Relaxed surfaces of MnO (P63/mmc)

Miller indices refer to the conventional cell with roughly a = 3.6 Å, c = 4.5 Å. A slab's termination, or an adsorbate's site, needn't be the most stable one. Unless it was free, the lattice is the bulk crystal's, which may come from another functional.

A (0001) slab with CO added as an adsorbate (1 C, 16 Mn and 17 O atoms), relaxed in r2SCAN with the first 8 atoms held:
34
Lattice="6.2545 0 0 0 7.0607 0 0 0 21.0852" pbc="T T F"
O 5.22 1.768 5.933
Mn 4.158 3.544 5.95
O 5.219 5.298 5.933
Mn 4.158 0.014 5.95
Mn 1.034 1.676 6.004
O 2.09 3.466 5.975
Mn 1.034 5.207 6.005
O 2.09 6.996 5.975
Mn 5.225 1.869 8.128
Mn 5.224 5.404 8.125
O 4.157 0.094 8.159
O 1.027 1.765 8.203
Mn 2.089 3.514 8.208
O 4.16 3.616 8.159
O 1.032 5.297 8.197
Mn 2.089 7.047 8.21
O 2.092 0.062 10.424
Mn 4.162 0.182 10.379
O 5.216 1.92 10.419
O 2.086 3.594 10.418
Mn 4.161 3.702 10.373
O 5.218 5.457 10.374
Mn 1.02 1.812 10.463
Mn 1.021 5.343 10.451
Mn 2.087 0.123 12.627
O 4.144 0.204 12.608
O 1.043 1.915 12.636
Mn 5.212 1.998 12.649
Mn 2.097 3.672 12.621
O 4.15 3.761 12.575
O 1.025 5.44 12.646
Mn 5.215 5.537 12.567
C 5.419 1.708 14.893
O 5.903 1.046 15.676

A (0001) slab with CO added as an adsorbate (1 C, 16 Mn and 17 O atoms), relaxed in r2SCAN with the first 8 atoms held:
34
Lattice="6.2545 0 0 0 7.0607 0 0 0 21.0852" pbc="T T F"
O 5.22 1.768 5.933
Mn 4.158 3.544 5.95
O 5.219 5.298 5.933
Mn 4.158 0.014 5.95
Mn 1.034 1.676 6.004
O 2.09 3.466 5.975
Mn 1.034 5.207 6.005
O 2.09 6.996 5.975
Mn 5.227 1.869 8.125
Mn 5.226 5.396 8.125
O 4.159 0.087 8.153
O 1.033 1.765 8.202
Mn 2.091 3.511 8.212
O 4.155 3.615 8.16
O 1.034 5.288 8.203
Mn 2.089 7.043 8.208
O 2.095 0.061 10.416
Mn 4.161 0.164 10.367
O 5.222 1.912 10.381
Mn 4.154 3.69 10.379
O 5.21 5.442 10.373
Mn 1.031 1.813 10.458
O 2.093 3.59 10.46
Mn 1.021 5.337 10.457
Mn 2.096 0.111 12.622
O 4.158 0.211 12.606
O 1.032 1.888 12.644
Mn 5.223 1.991 12.569
O 4.178 3.735 12.603
O 1.022 5.442 12.618
Mn 5.216 5.535 12.569
Mn 2.098 3.648 12.689
C 2.345 3.347 14.923
O 2.775 2.623 15.68

A (0001) slab with CO added as an adsorbate (1 C, 16 Mn and 17 O atoms), relaxed in r2SCAN with the first 8 atoms held:
34
Lattice="6.2545 0 0 0 7.0607 0 0 0 21.0852" pbc="T T F"
O 5.22 1.768 5.933
Mn 4.158 3.544 5.95
O 5.219 5.298 5.933
Mn 4.158 0.014 5.95
Mn 1.034 1.676 6.004
O 2.09 3.466 5.975
Mn 1.034 5.207 6.005
O 2.09 6.996 5.975
Mn 5.226 1.866 8.126
Mn 5.223 5.399 8.124
O 4.159 0.088 8.159
O 1.026 1.76 8.201
Mn 2.089 3.511 8.206
O 4.162 3.611 8.16
O 1.03 5.291 8.194
Mn 2.089 7.044 8.207
O 2.093 0.055 10.42
Mn 4.166 0.171 10.375
O 5.221 1.912 10.42
O 2.088 3.587 10.415
Mn 4.164 3.689 10.374
Mn 1.023 5.333 10.449
O 5.221 5.449 10.373
Mn 1.023 1.803 10.463
Mn 2.091 0.113 12.623
O 4.152 0.187 12.604
O 1.047 1.902 12.637
Mn 5.218 1.984 12.647
Mn 2.104 3.661 12.618
O 4.158 3.745 12.577
O 1.029 5.428 12.643
Mn 5.218 5.52 12.563
C 5.404 1.619 14.886
O 5.856 0.894 15.631

A (0001) slab with H2O added as an adsorbate (2 H, 16 Mn and 17 O atoms), relaxed in r2SCAN with the first 8 atoms held:
35
Lattice="6.2545 0 0 0 7.0607 0 0 0 21.0852" pbc="T T F"
O 5.22 1.768 5.933
Mn 4.158 3.544 5.95
O 5.219 5.298 5.933
Mn 4.158 0.014 5.95
Mn 1.034 1.676 6.004
O 2.09 3.466 5.975
Mn 1.034 5.207 6.005
O 2.09 6.996 5.975
Mn 5.231 1.866 8.125
Mn 5.228 5.398 8.119
O 4.153 0.085 8.155
O 1.03 1.763 8.201
Mn 2.093 3.507 8.211
O 4.162 3.614 8.159
O 1.034 5.286 8.202
Mn 2.079 7.046 8.209
O 2.076 0.057 10.425
Mn 4.146 0.16 10.352
O 5.221 1.905 10.381
O 2.096 3.583 10.445
Mn 4.159 3.692 10.374
O 5.215 5.451 10.37
Mn 1.03 1.821 10.491
Mn 1.019 5.318 10.458
Mn 2.09 0.099 12.618
O 4.139 0.206 12.601
Mn 5.182 1.984 12.556
O 4.204 3.747 12.593
O 1.006 5.448 12.648
Mn 5.209 5.551 12.559
O 0.998 1.862 12.686
Mn 2.14 3.714 12.711
H 1.212 2.436 14.418
O 1.703 3.13 14.915
H 1.034 3.701 15.305

A (0001) slab with H2O added as an adsorbate (2 H, 16 Mn and 17 O atoms), relaxed in r2SCAN with the first 8 atoms held:
35
Lattice="6.2545 0 0 0 7.0607 0 0 0 21.0852" pbc="T T F"
O 5.22 1.768 5.933
Mn 4.158 3.544 5.95
O 5.219 5.298 5.933
Mn 4.158 0.014 5.95
Mn 1.034 1.676 6.004
O 2.09 3.466 5.975
Mn 1.034 5.207 6.005
O 2.09 6.996 5.975
Mn 5.226 1.864 8.126
Mn 5.219 5.403 8.124
O 4.157 0.088 8.161
O 1.028 1.758 8.2
Mn 2.086 3.511 8.204
O 4.159 3.613 8.161
O 1.028 5.294 8.197
Mn 2.092 7.044 8.208
O 2.1 0.055 10.424
Mn 4.173 0.174 10.403
O 5.218 1.909 10.406
O 2.08 3.585 10.414
Mn 4.154 3.682 10.367
Mn 1.025 5.334 10.442
O 5.218 5.447 10.376
Mn 1.017 1.799 10.463
Mn 5.228 5.503 12.549
Mn 2.073 0.118 12.617
Mn 2.092 3.658 12.624
O 4.137 3.768 12.579
O 1.025 5.429 12.647
O 4.134 0.157 12.653
O 1.061 1.904 12.651
Mn 5.244 2.077 12.662
H 4.553 0.638 14.345
O 4.949 1.385 14.856
H 5.775 1.053 15.219

A (0001) slab (16 Mn and 16 O atoms), relaxed in r2SCAN with the first 8 atoms held:
32
Lattice="6.2545 0 0 0 7.0607 0 0 0 21.0852" pbc="T T F"
O 5.22 1.768 5.933
Mn 4.158 3.544 5.95
O 5.219 5.298 5.933
Mn 4.158 0.014 5.95
Mn 1.034 1.676 6.004
O 2.09 3.466 5.975
Mn 1.034 5.207 6.005
O 2.09 6.996 5.975
Mn 5.222 1.868 8.126
Mn 5.223 5.4 8.128
O 4.155 0.085 8.161
O 1.027 1.762 8.198
Mn 2.088 3.515 8.204
O 4.158 3.617 8.161
O 1.027 5.292 8.199
Mn 2.086 7.044 8.203
O 2.087 0.05 10.423
Mn 4.157 0.159 10.383
O 5.219 1.909 10.388
O 2.091 3.584 10.424
Mn 4.161 3.687 10.382
O 5.215 5.441 10.391
Mn 1.025 1.801 10.455
Mn 1.02 5.328 10.459
Mn 2.088 0.111 12.634
O 4.155 0.204 12.613
O 1.029 1.892 12.65
Mn 5.213 1.997 12.584
Mn 2.091 3.642 12.636
O 4.157 3.734 12.615
Mn 5.213 5.528 12.586
O 1.029 5.422 12.652
